Relaxed crystal structures

NbNiH3 (Cmcm), relaxed in r2SCAN:
{"group": "Cmcm", "cell": {"a": 3.346, "b": 10.056, "c": 4.254}, "sites": [["Nb", "4c", 0, 0.1456, 0.25], ["Ni", "4c", 0, 0.4344, 0.25], ["H", "4c", 0, 0.9365, 0.25], ["H", "8f", 0, 0.3129, 0.5074]]}

Ca3NiH (Cmcm), relaxed in r2SCAN:
{"group": "Cmcm", "cell": {"a": 3.822, "b": 12.359, "c": 9.52}, "sites": [["Ca", "4c", 0, 0.4208, 0.25], ["Ca", "8f", 0, 0.1383, 0.0665], ["Ni", "4c", 0, 0.754, 0.25], ["H", "4b", 0, 0.5, 0]]}

NiTiTe3 (R-3), relaxed in r2SCAN:
{"group": "R-3", "cell": {"a": 6.761, "c": 18.564}, "sites": [["Ti", "6c", 0, 0, 0.3381], ["Ni", "3a", 0, 0, 0], ["Ni", "3b", 0, 0, 0.5], ["Te", "18f", 0.3432, 0.008, 0.2485]]}
